Relaxed structures: Fm-3m NaCl(100) on P4/nmm LaSF(001)

1 cell of NaCl(100) on 1 of LaSF(001), with [01-1] along [100]; the film is strained by +2.9% and +2.9% in the plane and −1.0% along its normal. The learned potential PET-MAD placed the film on the substrate, for up to three pairs of terminations. DFT then relaxed up to 6 Å on each side of the interface, with the rest of the substrate held and the rest of the film rigid, and the same atoms of each slab alone.

The interface (7 Cl, 6 F, 6 La, 7 Na and 6 S atoms), relaxed in r2SCAN+rVV10:
32
Lattice="4.0386 0 0 0 4.0386 0 0 0 51.2" pbc="T T F"
S 2.022 0.001 6.651
La 0.004 2.014 7.547
F 2.022 2.016 9.162
F 0.006 4.034 9.164
La 2.022 4.037 10.768
S 0 2.019 11.592
S 2.019 0 13.697
La 0 2.019 14.519
F 0 0 16.111
F 2.019 2.019 16.111
La 2.019 0 17.702
S 0 2.019 18.524
S 2.019 0 20.63
La 0.001 2.019 21.453
F 0.002 0 23.041
F 2.022 2.019 23.041
La 2.023 4.038 24.643
S 0.004 2.019 25.425
Cl 2.026 0 27.933
Na 0.006 2.019 28.087
Na 2.035 0.001 30.742
Cl 0.015 2.02 30.787
Cl 2.038 0.002 33.528
Na 0.018 2.021 33.528
Na 2.038 0.002 36.277
Cl 0.018 2.021 36.277
Cl 2.038 0.002 39.026
Na 0.018 2.021 39.026
Na 2.05 0.007 41.797
Cl 0.018 2.019 41.766
Na 0.022 2.019 44.477
Cl 2.04 4.037 44.578

The strained slab of Fm-3m NaCl(100) alone (7 Cl and 7 Na atoms), relaxed in r2SCAN+rVV10:
14
Lattice="4.0386 0 0 0 4.0386 0 0 0 30.24" pbc="T T F"
Cl 2.05 4.036 6.819
Na 0.031 2.017 6.919
Cl 0.029 2.018 9.633
Na 2.049 4.037 9.603
Cl 2.048 0.001 12.371
Na 0.029 2.02 12.371
Na 2.048 0.001 15.121
Cl 0.029 2.02 15.121
Cl 2.048 0.001 17.87
Na 0.029 2.02 17.87
Na 2.06 0.006 20.64
Cl 0.029 2.018 20.609
Na 0.033 2.019 23.321
Cl 2.05 4.036 23.421
